Relaxed surfaces of Ti8O15 (P-1)

Miller indices refer to the conventional cell with roughly a = 5.5 Å, b = 7.1 Å, c = 13.4 Å, alpha = 100.6°, beta = 96.5°, gamma = 108.5°. A slab's termination, or an adsorbate's site, needn't be the most stable one. Unless it was free, the lattice is the bulk crystal's, which may come from another functional.

A (103) slab with H2O added as an adsorbate (2 H, 91 O and 48 Ti atoms, net moment 2 μB), relaxed in r2SCAN+U with the first 43 atoms held:
141
Lattice="7.1346 0 0 2.776 22.3551 0 0 0 23.9825" pbc="T T F"
O 3.039 19.563 6.155
O 8.927 22.323 6.193
O 4.974 2.677 6.406
O 3.314 15.178 6.548
O 3.821 5.373 6.608
O 2.681 8.085 6.709
O 1.616 10.867 6.866
O 7.965 13.673 6.884
O 6.639 16.25 6.869
O 8.926 17.369 7.038
Ti 8.664 15.397 7.131
O 5.418 18.95 7.164
O 7.671 19.996 7.166
Ti 9.519 20.927 7.189
O 4.24 21.728 7.32
O 3.719 0.368 7.375
Ti 5.544 1.221 7.368
Ti 4.934 15.492 7.408
Ti 7.176 18.11 7.413
O 0.264 2.079 7.533
O 2.521 3.087 7.549
Ti 3.502 18.38 7.455
Ti 4.36 3.894 7.576
Ti 5.969 20.832 7.582
O 1.33 5.782 7.667
Ti 3.166 6.595 7.736
O 7.276 8.479 7.708
Ti 1.995 1.192 7.79
O 6.204 4.782 7.774
Ti 1.93 9.249 7.818
O 6.223 11.17 7.939
Ti 8.047 12.141 7.878
Ti 0.807 3.884 7.979
O 5.021 7.477 7.996
Ti 6.772 6.585 8.135
Ti 4.523 12.142 8.164
Ti 5.561 9.281 8.29
O 3.825 10.165 8.319
O 5.231 13.95 8.284
O 4.305 16.785 8.463
O 2.979 19.498 8.681
O 8.935 22.128 8.739
O 2.642 12.706 8.755
O 4.916 2.477 8.945
O 8.651 15.323 8.952
O 3.65 5.226 9.174
O 2.448 7.921 9.247
O 7.241 17.988 9.174
O 6.002 20.746 9.342
O 8.422 10.588 9.443
O 2.01 1.135 9.566
O 0.875 3.807 9.762
O 7.317 13.041 9.85
O 6.913 6.562 9.914
O 5.937 9.339 10.031
Ti 3.023 11.102 10.11
O 4.883 12.037 10.143
O 6.093 15.742 10.328
Ti 2.036 14.004 10.354
Ti 6.739 11.184 10.467
Ti 5.621 13.903 10.464
O 3.794 14.71 10.451
Ti 7.961 16.518 10.456
O 2.566 17.413 10.582
O 4.827 18.498 10.6
Ti 6.642 19.308 10.633
Ti 8.976 22.011 10.584
Ti 4.355 16.636 10.691
O 8.444 20.117 10.718
O 3.604 21.178 10.748
O 4.429 0.453 10.838
Ti 4.957 2.327 10.785
Ti 3.058 19.322 10.844
Ti 5.405 22.001 10.839
O 6.693 1.496 10.904
O 5.512 4.224 11.041
Ti 3.713 5.04 10.991
Ti 1.388 2.349 11.063
Ti 2.593 7.761 11.092
O 3.237 3.21 11.164
Ti 7.267 5.008 11.237
Ti 6.298 7.837 11.337
O 4.465 6.891 11.364
O 3.399 9.625 11.406
O 2.369 12.41 11.462
O 1.975 5.879 11.615
O 8.429 15.014 11.703
O 7.247 17.803 11.851
O 7.976 8.4 12.017
O 6.036 20.566 12.131
O 2.033 0.93 12.325
O 6.852 11.014 12.283
O 5.631 13.724 12.31
O 4.435 16.496 12.508
O 0.664 3.531 12.556
O 6.695 6.27 12.745
O 3.138 19.181 12.713
O 9.071 21.782 12.819
O 4.98 2.127 13.022
O 5.465 8.71 13.175
Ti 3.704 9.687 13.181
O 4.042 5.023 13.26
Ti 2.544 12.282 13.301
Ti 4.808 6.784 13.358
O 2.999 7.749 13.424
O 4.343 11.435 13.53
Ti 1.266 6.744 13.623
O 3.16 14.191 13.603
Ti 7.293 17.691 13.622
Ti 7.388 9.607 13.706
O 2.012 10.383 13.804
Ti 6.177 12.262 13.794
O 7.94 13.125 13.791
Ti 4.963 14.905 13.769
O 9.051 16.928 13.803
Ti 8.54 14.964 13.908
O 6.76 15.86 13.928
Ti 6.089 20.424 13.894
Ti 5.771 0.556 14.041
Ti 3.699 17.78 13.99
Ti 2.107 0.795 14.098
Ti 4.349 3.431 14.073
O 5.557 18.544 14.076
O 7.818 19.542 14.141
Ti 0.628 3.504 14.346
Ti 9.647 20.372 14.292
O 4.385 21.266 14.331
O 6.643 22.314 14.33
O 0.356 1.533 14.479
O 2.657 2.656 14.622
O 1.333 5.226 14.625
O 7.684 8.03 14.651
O 6.638 10.807 14.819
O 5.948 3.716 14.939
O 5.492 13.582 14.869
O 4.243 16.219 15.109
O 3.132 18.94 15.249
O 9.01 21.709 15.342
O 8.828 14.98 15.74
H 3.531 15.87 15.676
H 8.094 15.05 16.358

A (103) slab with H2O added as an adsorbate (2 H, 91 O and 48 Ti atoms, net moment 2 μB), relaxed in r2SCAN+U with the first 43 atoms held:
141
Lattice="7.1346 0 0 2.776 22.3551 0 0 0 23.9825" pbc="T T F"
O 3.039 19.563 6.155
O 8.927 22.323 6.193
O 4.974 2.677 6.406
O 3.314 15.178 6.548
O 3.821 5.373 6.608
O 2.681 8.085 6.709
O 1.616 10.867 6.866
O 7.965 13.673 6.884
O 6.639 16.25 6.869
O 8.926 17.369 7.038
Ti 8.664 15.397 7.131
O 5.418 18.95 7.164
O 7.671 19.996 7.166
Ti 9.519 20.927 7.189
O 4.24 21.728 7.32
O 3.719 0.368 7.375
Ti 5.544 1.221 7.368
Ti 4.934 15.492 7.408
Ti 7.176 18.11 7.413
O 0.264 2.079 7.533
O 2.521 3.087 7.549
Ti 3.502 18.38 7.455
Ti 4.36 3.894 7.576
Ti 5.969 20.832 7.582
O 1.33 5.782 7.667
Ti 3.166 6.595 7.736
O 7.276 8.479 7.708
Ti 1.995 1.192 7.79
O 6.204 4.782 7.774
Ti 1.93 9.249 7.818
O 6.223 11.17 7.939
Ti 8.047 12.141 7.878
Ti 0.807 3.884 7.979
O 5.021 7.477 7.996
Ti 6.772 6.585 8.135
Ti 4.523 12.142 8.164
Ti 5.561 9.281 8.29
O 3.825 10.165 8.319
O 5.231 13.95 8.284
O 4.305 16.785 8.463
O 2.979 19.498 8.681
O 8.935 22.128 8.739
O 2.642 12.706 8.755
O 4.914 2.476 8.945
O 8.645 15.334 8.946
O 3.648 5.225 9.171
O 7.235 17.985 9.182
O 2.453 7.937 9.254
O 6.003 20.727 9.345
O 8.433 10.605 9.451
O 2.008 1.13 9.566
O 0.876 3.805 9.761
O 7.324 13.045 9.846
O 6.911 6.561 9.91
O 5.934 9.348 10.032
O 4.871 12.032 10.14
Ti 3.031 11.075 10.16
Ti 2.081 13.944 10.247
O 3.778 14.691 10.446
O 6.091 15.745 10.352
Ti 7.94 16.55 10.427
Ti 6.742 11.187 10.47
Ti 5.624 13.89 10.507
O 2.554 17.394 10.581
O 4.829 18.479 10.632
Ti 8.975 22.01 10.586
Ti 4.347 16.639 10.706
Ti 6.645 19.304 10.653
O 8.439 20.108 10.722
O 4.428 0.449 10.834
Ti 4.957 2.33 10.785
O 3.603 21.167 10.761
Ti 5.406 21.996 10.837
O 6.694 1.491 10.901
Ti 3.053 19.323 10.901
O 5.512 4.222 11.037
Ti 3.707 5.044 10.99
Ti 1.386 2.349 11.062
Ti 2.603 7.784 11.113
O 3.236 3.21 11.163
Ti 7.267 5.01 11.234
O 4.468 6.888 11.349
Ti 6.294 7.842 11.33
O 3.372 9.642 11.475
O 2.346 12.418 11.469
O 1.971 5.883 11.605
O 8.409 15.022 11.668
O 7.275 17.793 11.885
O 7.969 8.418 12.01
O 6.037 20.561 12.135
O 2.036 0.929 12.322
O 6.888 11.046 12.276
O 5.646 13.709 12.311
O 4.372 16.46 12.518
O 0.664 3.532 12.554
O 6.692 6.277 12.735
O 3.111 19.152 12.729
O 9.067 21.777 12.809
O 4.982 2.125 13.018
O 5.475 8.721 13.107
O 4.048 5.028 13.255
Ti 4.799 6.801 13.348
Ti 3.714 9.697 13.297
Ti 2.511 12.301 13.311
O 2.98 7.728 13.396
O 4.33 11.476 13.462
Ti 8.473 14.99 13.503
Ti 1.256 6.75 13.615
Ti 7.382 9.622 13.676
O 3.081 14.21 13.7
Ti 7.283 17.706 13.669
Ti 6.127 12.323 13.789
O 1.988 10.409 13.852
O 7.92 13.185 13.862
Ti 4.889 15.009 13.914
O 6.76 15.841 13.91
O 9.017 16.842 13.926
Ti 6.086 20.432 13.901
Ti 5.778 0.543 14.039
Ti 2.109 0.801 14.095
Ti 4.354 3.433 14.064
Ti 3.721 17.695 14.113
O 5.562 18.546 14.085
O 7.816 19.535 14.154
Ti 0.629 3.506 14.343
Ti 2.529 20.348 14.298
O 4.387 21.263 14.327
O 6.643 22.312 14.33
O 0.361 1.532 14.476
O 2.659 2.659 14.616
O 1.327 5.234 14.62
O 7.674 8.054 14.637
O 6.544 10.785 14.809
O 5.952 3.715 14.935
O 5.443 13.555 14.901
O 4.313 16.26 15.076
O 3.126 18.948 15.288
O 9.014 21.701 15.336
O 4.284 9.443 15.435
H 5.126 9.958 15.486
H 3.685 9.801 16.097

A (103) slab with H2O added as an adsorbate (2 H, 91 O and 48 Ti atoms, net moment 2 μB), relaxed in r2SCAN+U with the first 43 atoms held:
141
Lattice="7.1346 0 0 2.776 22.3551 0 0 0 23.9825" pbc="T T F"
O 3.039 19.563 6.155
O 8.927 22.323 6.193
O 4.974 2.677 6.406
O 3.314 15.178 6.548
O 3.821 5.373 6.608
O 2.681 8.085 6.709
O 1.616 10.867 6.866
O 7.965 13.673 6.884
O 6.639 16.25 6.869
O 8.926 17.369 7.038
Ti 8.664 15.397 7.131
O 5.418 18.95 7.164
O 7.671 19.996 7.166
Ti 9.519 20.927 7.189
O 4.24 21.728 7.32
O 3.719 0.368 7.375
Ti 5.544 1.221 7.368
Ti 4.934 15.492 7.408
Ti 7.176 18.11 7.413
O 0.264 2.079 7.533
O 2.521 3.087 7.549
Ti 3.502 18.38 7.455
Ti 4.36 3.894 7.576
Ti 5.969 20.832 7.582
O 1.33 5.782 7.667
Ti 3.166 6.595 7.736
O 7.276 8.479 7.708
Ti 1.995 1.192 7.79
O 6.204 4.782 7.774
Ti 1.93 9.249 7.818
O 6.223 11.17 7.939
Ti 8.047 12.141 7.878
Ti 0.807 3.884 7.979
O 5.021 7.477 7.996
Ti 6.772 6.585 8.135
Ti 4.523 12.142 8.164
Ti 5.561 9.281 8.29
O 3.825 10.165 8.319
O 5.231 13.95 8.284
O 4.305 16.785 8.463
O 2.979 19.498 8.681
O 8.935 22.128 8.739
O 2.642 12.706 8.755
O 4.915 2.476 8.945
O 8.662 15.312 8.941
O 3.65 5.224 9.171
O 2.443 7.919 9.242
O 7.227 18.004 9.178
O 5.999 20.736 9.344
O 8.443 10.596 9.46
O 2.005 1.13 9.566
O 0.872 3.802 9.761
O 7.33 13.029 9.845
O 6.912 6.557 9.913
O 5.939 9.336 10.031
O 4.872 12.029 10.135
Ti 3.016 11.128 10.174
Ti 2.1 13.897 10.284
O 6.083 15.746 10.331
O 3.781 14.69 10.45
Ti 7.935 16.552 10.4
Ti 6.743 11.174 10.467
Ti 5.633 13.898 10.498
O 2.558 17.399 10.577
O 4.825 18.485 10.624
Ti 8.975 22.004 10.585
Ti 4.343 16.645 10.688
Ti 6.639 19.315 10.654
O 8.437 20.113 10.722
O 4.425 0.447 10.834
Ti 4.955 2.318 10.784
O 3.6 21.169 10.761
Ti 5.4 21.997 10.838
O 6.69 1.491 10.903
Ti 3.049 19.319 10.898
O 5.51 4.217 11.041
Ti 3.712 5.029 10.988
Ti 1.383 2.345 11.064
Ti 2.585 7.743 11.087
O 3.233 3.203 11.158
Ti 7.264 5.001 11.237
Ti 6.295 7.829 11.338
O 4.462 6.881 11.361
O 3.39 9.605 11.395
O 2.39 12.436 11.536
O 1.973 5.865 11.603
O 8.383 15.008 11.633
O 7.266 17.801 11.877
O 7.973 8.385 12.013
O 6.03 20.568 12.139
O 2.031 0.928 12.326
O 6.889 11.022 12.274
O 5.66 13.711 12.297
O 4.387 16.479 12.505
O 0.661 3.527 12.558
O 6.691 6.263 12.746
O 3.11 19.155 12.729
O 9.064 21.777 12.813
O 4.975 2.12 13.022
O 5.458 8.7 13.174
Ti 3.722 9.663 13.163
O 4.033 5.01 13.253
Ti 4.806 6.76 13.357
O 3 7.73 13.418
O 4.383 11.379 13.42
Ti 2.55 12.31 13.486
Ti 8.469 15.004 13.461
Ti 1.257 6.751 13.631
O 3.076 14.297 13.628
Ti 7.399 9.629 13.702
Ti 7.274 17.716 13.656
O 2.033 10.331 13.778
Ti 6.151 12.303 13.77
O 7.904 13.227 13.881
Ti 4.896 15.034 13.878
O 6.748 15.85 13.902
O 9.008 16.855 13.91
Ti 6.079 20.434 13.905
Ti 5.772 0.541 14.044
Ti 2.1 0.798 14.1
Ti 4.346 3.42 14.072
Ti 3.711 17.702 14.105
O 5.553 18.554 14.088
O 7.81 19.541 14.151
Ti 0.622 3.505 14.347
Ti 9.656 20.35 14.3
O 4.379 21.264 14.332
O 6.636 22.314 14.338
O 0.352 1.531 14.481
O 2.651 2.654 14.625
O 1.324 5.225 14.629
O 7.675 8.04 14.649
O 6.658 10.85 14.8
O 5.947 3.718 14.936
O 5.351 13.518 14.883
O 4.31 16.256 15.062
O 3.118 18.946 15.287
O 9.008 21.699 15.341
O 3.05 12.336 15.622
H 3.912 12.82 15.621
H 2.447 12.817 16.198

A (103) slab with H2O added as an adsorbate (2 H, 91 O and 48 Ti atoms, net moment 2 μB), relaxed in r2SCAN+U with the first 43 atoms held:
141
Lattice="7.1346 0 0 2.776 22.3551 0 0 0 23.9825" pbc="T T F"
O 3.039 19.563 6.155
O 8.927 22.323 6.193
O 4.974 2.677 6.406
O 3.314 15.178 6.548
O 3.821 5.373 6.608
O 2.681 8.085 6.709
O 1.616 10.867 6.866
O 7.965 13.673 6.884
O 6.639 16.25 6.869
O 8.926 17.369 7.038
Ti 8.664 15.397 7.131
O 5.418 18.95 7.164
O 7.671 19.996 7.166
Ti 9.519 20.927 7.189
O 4.24 21.728 7.32
O 3.719 0.368 7.375
Ti 5.544 1.221 7.368
Ti 4.934 15.492 7.408
Ti 7.176 18.11 7.413
O 0.264 2.079 7.533
O 2.521 3.087 7.549
Ti 3.502 18.38 7.455
Ti 4.36 3.894 7.576
Ti 5.969 20.832 7.582
O 1.33 5.782 7.667
Ti 3.166 6.595 7.736
O 7.276 8.479 7.708
Ti 1.995 1.192 7.79
O 6.204 4.782 7.774
Ti 1.93 9.249 7.818
O 6.223 11.17 7.939
Ti 8.047 12.141 7.878
Ti 0.807 3.884 7.979
O 5.021 7.477 7.996
Ti 6.772 6.585 8.135
Ti 4.523 12.142 8.164
Ti 5.561 9.281 8.29
O 3.825 10.165 8.319
O 5.231 13.95 8.284
O 4.305 16.785 8.463
O 2.979 19.498 8.681
O 8.935 22.128 8.739
O 2.642 12.706 8.755
O 4.917 2.47 8.939
O 8.647 15.331 8.945
O 3.642 5.228 9.173
O 2.442 7.928 9.244
O 7.233 17.983 9.182
O 6 20.726 9.345
O 8.438 10.597 9.454
O 2 1.123 9.565
O 0.866 3.809 9.761
O 6.911 6.578 9.913
O 7.329 13.04 9.854
O 5.94 9.346 10.031
Ti 3.027 11.097 10.146
O 4.874 12.027 10.139
Ti 2.08 13.943 10.258
O 3.781 14.689 10.448
O 6.092 15.741 10.354
Ti 7.941 16.549 10.425
Ti 6.746 11.179 10.475
Ti 5.625 13.89 10.513
O 2.552 17.391 10.581
O 4.826 18.478 10.633
Ti 8.972 22.008 10.587
Ti 4.347 16.638 10.709
Ti 6.642 19.302 10.653
O 8.435 20.104 10.719
O 4.42 0.445 10.836
Ti 4.945 2.325 10.776
O 3.598 21.165 10.764
Ti 5.399 21.993 10.838
O 6.687 1.486 10.904
Ti 3.048 19.32 10.903
O 5.507 4.214 11.021
Ti 3.71 5.039 11.006
Ti 1.38 2.346 11.055
O 3.23 3.19 11.129
Ti 2.599 7.745 11.077
Ti 7.24 5.018 11.224
O 4.457 6.887 11.348
Ti 6.253 7.846 11.362
O 3.402 9.609 11.418
O 2.374 12.422 11.485
O 1.953 5.886 11.624
O 8.412 15.025 11.669
O 7.272 17.791 11.883
O 7.992 8.351 12.031
O 6.031 20.559 12.136
O 2.022 0.927 12.323
O 6.905 11.02 12.281
O 5.648 13.698 12.31
O 0.656 3.532 12.541
O 4.373 16.461 12.518
O 3.105 19.151 12.73
O 6.627 6.27 12.756
O 9.052 21.769 12.805
O 4.976 2.131 13.041
O 4.005 4.939 13.186
O 5.491 8.771 13.184
Ti 3.751 9.69 13.189
Ti 2.533 12.29 13.339
Ti 4.778 6.765 13.451
O 3.056 7.702 13.455
O 4.357 11.426 13.496
Ti 8.484 14.992 13.505
Ti 1.249 6.752 13.583
Ti 7.385 9.638 13.709
O 3.088 14.217 13.703
Ti 7.277 17.702 13.667
O 2.045 10.354 13.817
Ti 6.157 12.32 13.81
O 7.933 13.192 13.856
Ti 4.893 15.007 13.919
O 6.763 15.84 13.907
O 9.016 16.846 13.926
Ti 6.076 20.427 13.901
Ti 5.755 0.534 14.033
Ti 2.082 0.791 14.094
Ti 4.324 3.431 14.079
Ti 3.718 17.693 14.116
O 5.556 18.546 14.083
O 7.806 19.533 14.155
Ti 0.627 3.496 14.325
Ti 9.649 20.343 14.299
O 4.372 21.26 14.323
O 6.621 22.314 14.332
O 0.329 1.536 14.469
O 2.614 2.664 14.616
O 1.293 5.246 14.601
O 7.692 8.021 14.662
O 6.657 10.833 14.816
O 5.45 13.558 14.901
O 5.952 3.793 14.953
O 4.316 16.262 15.077
O 3.12 18.947 15.288
O 8.999 21.699 15.334
O 5.525 6.471 15.404
H 5.817 5.53 15.476
H 6.326 7.032 15.494

A (103) slab (90 O and 48 Ti atoms, net moment 2 μB), relaxed in r2SCAN+U with the first 43 atoms held:
138
Lattice="7.1346 0 0 2.776 22.3551 0 0 0 23.9825" pbc="T T F"
O 3.039 19.563 6.155
O 8.927 22.323 6.193
O 4.974 2.677 6.406
O 3.314 15.178 6.548
O 3.821 5.373 6.608
O 2.681 8.085 6.709
O 1.616 10.867 6.866
O 7.965 13.673 6.884
O 6.639 16.25 6.869
O 8.926 17.369 7.038
Ti 8.664 15.397 7.131
O 5.418 18.95 7.164
O 7.671 19.996 7.166
Ti 9.519 20.927 7.189
O 4.24 21.728 7.32
O 3.719 0.368 7.375
Ti 5.544 1.221 7.368
Ti 4.934 15.492 7.408
Ti 7.176 18.11 7.413
O 0.264 2.079 7.533
O 2.521 3.087 7.549
Ti 3.502 18.38 7.455
Ti 4.36 3.894 7.576
Ti 5.969 20.832 7.582
O 1.33 5.782 7.667
Ti 3.166 6.595 7.736
O 7.276 8.479 7.708
Ti 1.995 1.192 7.79
O 6.204 4.782 7.774
Ti 1.93 9.249 7.818
O 6.223 11.17 7.939
Ti 8.047 12.141 7.878
Ti 0.807 3.884 7.979
O 5.021 7.477 7.996
Ti 6.772 6.585 8.135
Ti 4.523 12.142 8.164
Ti 5.561 9.281 8.29
O 3.825 10.165 8.319
O 5.231 13.95 8.284
O 4.305 16.785 8.463
O 2.979 19.498 8.681
O 8.935 22.128 8.739
O 2.642 12.706 8.755
O 4.917 2.472 8.939
O 8.646 15.333 8.945
O 3.642 5.235 9.176
O 2.442 7.926 9.243
O 7.234 17.982 9.182
O 6.001 20.724 9.344
O 8.438 10.595 9.454
O 1.999 1.125 9.564
O 0.863 3.815 9.763
O 6.908 6.58 9.915
O 7.329 13.041 9.853
O 5.939 9.344 10.032
Ti 3.026 11.098 10.149
O 4.874 12.026 10.139
Ti 2.079 13.946 10.258
O 3.782 14.689 10.447
O 6.094 15.741 10.353
Ti 7.942 16.55 10.426
Ti 6.747 11.182 10.478
Ti 5.624 13.892 10.513
O 2.554 17.391 10.581
O 4.828 18.477 10.631
Ti 8.971 22.002 10.585
Ti 4.348 16.638 10.709
Ti 6.643 19.301 10.653
O 8.437 20.103 10.719
O 4.422 0.443 10.827
Ti 4.954 2.319 10.78
O 3.6 21.164 10.761
Ti 5.4 21.994 10.837
O 6.688 1.484 10.898
Ti 3.052 19.32 10.903
O 5.504 4.217 11.023
Ti 3.699 5.02 11.007
Ti 1.376 2.345 11.056
O 3.227 3.19 11.123
Ti 2.589 7.746 11.073
Ti 7.244 5.019 11.236
O 4.458 6.891 11.364
Ti 6.28 7.859 11.358
O 3.389 9.608 11.425
O 2.374 12.424 11.486
O 1.954 5.885 11.622
O 8.413 15.029 11.671
O 7.274 17.791 11.882
O 7.997 8.345 12.038
O 6.034 20.559 12.132
O 2.029 0.93 12.319
O 6.907 11.023 12.281
O 5.649 13.7 12.309
O 0.655 3.531 12.54
O 4.375 16.462 12.517
O 3.111 19.152 12.729
O 6.62 6.265 12.788
O 9.058 21.772 12.802
O 4.967 2.116 13.009
O 4.01 4.949 13.177
O 5.492 8.776 13.165
Ti 3.744 9.699 13.194
Ti 2.534 12.292 13.339
Ti 4.774 6.777 13.367
O 3.067 7.704 13.505
O 4.357 11.433 13.496
Ti 8.487 14.999 13.507
Ti 1.241 6.757 13.629
Ti 7.38 9.642 13.723
O 3.09 14.217 13.702
Ti 7.281 17.708 13.668
O 2.042 10.364 13.823
Ti 6.159 12.328 13.81
O 7.937 13.194 13.854
Ti 4.895 15.012 13.919
O 6.765 15.842 13.908
O 9.019 16.849 13.926
Ti 6.081 20.433 13.9
Ti 5.765 0.541 14.029
Ti 2.096 0.801 14.092
Ti 4.332 3.424 14.059
Ti 3.723 17.699 14.117
O 5.56 18.547 14.084
O 7.812 19.535 14.151
Ti 0.607 3.503 14.332
Ti 9.658 20.35 14.298
O 4.379 21.261 14.322
O 6.631 22.311 14.328
O 0.342 1.532 14.463
O 2.636 2.651 14.616
O 1.318 5.235 14.608
O 7.692 8.04 14.66
O 6.649 10.842 14.822
O 5.948 3.739 14.913
O 5.453 13.563 14.901
O 4.317 16.264 15.078
O 3.124 18.951 15.288
O 9.005 21.703 15.33

A (103) slab with NH3 added as an adsorbate (3 H, 1 N, 90 O and 48 Ti atoms, net moment 2 μB), relaxed in r2SCAN+U with the first 43 atoms held:
142
Lattice="7.1346 0 0 2.776 22.3551 0 0 0 23.9825" pbc="T T F"
O 3.039 19.563 6.155
O 8.927 22.323 6.193
O 4.974 2.677 6.406
O 3.314 15.178 6.548
O 3.821 5.373 6.608
O 2.681 8.085 6.709
O 1.616 10.867 6.866
O 7.965 13.673 6.884
O 6.639 16.25 6.869
O 8.926 17.369 7.038
Ti 8.664 15.397 7.131
O 5.418 18.95 7.164
O 7.671 19.996 7.166
Ti 9.519 20.927 7.189
O 4.24 21.728 7.32
O 3.719 0.368 7.375
Ti 5.544 1.221 7.368
Ti 4.934 15.492 7.408
Ti 7.176 18.11 7.413
O 0.264 2.079 7.533
O 2.521 3.087 7.549
Ti 3.502 18.38 7.455
Ti 4.36 3.894 7.576
Ti 5.969 20.832 7.582
O 1.33 5.782 7.667
Ti 3.166 6.595 7.736
O 7.276 8.479 7.708
Ti 1.995 1.192 7.79
O 6.204 4.782 7.774
Ti 1.93 9.249 7.818
O 6.223 11.17 7.939
Ti 8.047 12.141 7.878
Ti 0.807 3.884 7.979
O 5.021 7.477 7.996
Ti 6.772 6.585 8.135
Ti 4.523 12.142 8.164
Ti 5.561 9.281 8.29
O 3.825 10.165 8.319
O 5.231 13.95 8.284
O 4.305 16.785 8.463
O 2.979 19.498 8.681
O 8.935 22.128 8.739
O 2.642 12.706 8.755
O 4.915 2.477 8.944
O 8.663 15.312 8.939
O 3.648 5.226 9.171
O 2.444 7.919 9.24
O 7.226 18.003 9.178
O 5.999 20.736 9.344
O 8.44 10.594 9.458
O 2.005 1.13 9.565
O 0.872 3.804 9.761
O 6.912 6.559 9.913
O 7.328 13.03 9.854
O 5.936 9.335 10.033
O 4.871 12.028 10.134
Ti 3.011 11.132 10.175
Ti 2.099 13.89 10.291
O 6.085 15.74 10.339
O 3.783 14.689 10.448
Ti 7.938 16.552 10.4
Ti 6.743 11.175 10.472
Ti 5.625 13.898 10.502
O 2.558 17.402 10.577
O 4.825 18.486 10.629
Ti 8.974 22.002 10.585
Ti 4.341 16.643 10.695
Ti 6.638 19.313 10.654
O 8.438 20.114 10.722
O 4.425 0.449 10.834
Ti 4.957 2.318 10.784
O 3.601 21.171 10.761
Ti 5.399 21.996 10.839
O 6.691 1.492 10.902
Ti 3.052 19.318 10.9
O 5.508 4.221 11.039
Ti 3.707 5.03 10.989
Ti 1.383 2.344 11.062
Ti 2.58 7.743 11.084
O 3.232 3.204 11.156
Ti 7.263 5.003 11.237
Ti 6.292 7.831 11.338
O 4.459 6.884 11.361
O 3.381 9.611 11.395
O 2.394 12.437 11.545
O 1.969 5.867 11.61
O 8.397 15.015 11.637
O 7.268 17.802 11.876
O 7.971 8.383 12.015
O 6.032 20.57 12.139
O 2.032 0.93 12.326
O 6.88 11.012 12.282
O 5.637 13.7 12.302
O 4.379 16.472 12.511
O 0.661 3.528 12.556
O 6.687 6.264 12.745
O 3.11 19.159 12.73
O 9.064 21.78 12.813
O 4.976 2.124 13.021
O 5.456 8.703 13.177
Ti 3.714 9.663 13.161
O 4.033 5.01 13.254
Ti 4.804 6.761 13.355
O 2.999 7.733 13.421
O 4.372 11.377 13.482
Ti 2.543 12.309 13.519
Ti 8.47 15.006 13.462
Ti 1.253 6.756 13.627
Ti 7.384 9.636 13.705
O 3.072 14.281 13.679
Ti 7.277 17.717 13.655
O 2.031 10.322 13.808
Ti 6.142 12.316 13.779
O 7.894 13.231 13.845
Ti 4.894 15.031 13.895
O 6.752 15.855 13.898
O 9.012 16.86 13.911
Ti 6.081 20.435 13.905
Ti 5.773 0.542 14.045
Ti 2.101 0.798 14.1
Ti 4.346 3.421 14.073
Ti 3.713 17.701 14.106
O 5.555 18.556 14.083
O 7.811 19.544 14.154
Ti 0.624 3.506 14.346
Ti 9.656 20.35 14.3
O 4.381 21.268 14.333
O 6.637 22.317 14.338
O 0.355 1.534 14.481
O 2.653 2.657 14.626
O 1.324 5.231 14.625
O 7.67 8.038 14.651
O 6.669 10.851 14.817
O 5.944 3.719 14.94
O 5.406 13.547 14.891
O 4.316 16.267 15.072
O 3.121 18.948 15.288
O 9.01 21.703 15.342
N 2.839 12.347 15.749
H 3.76 12.758 15.903
H 2.808 11.433 16.186
H 2.147 12.925 16.213
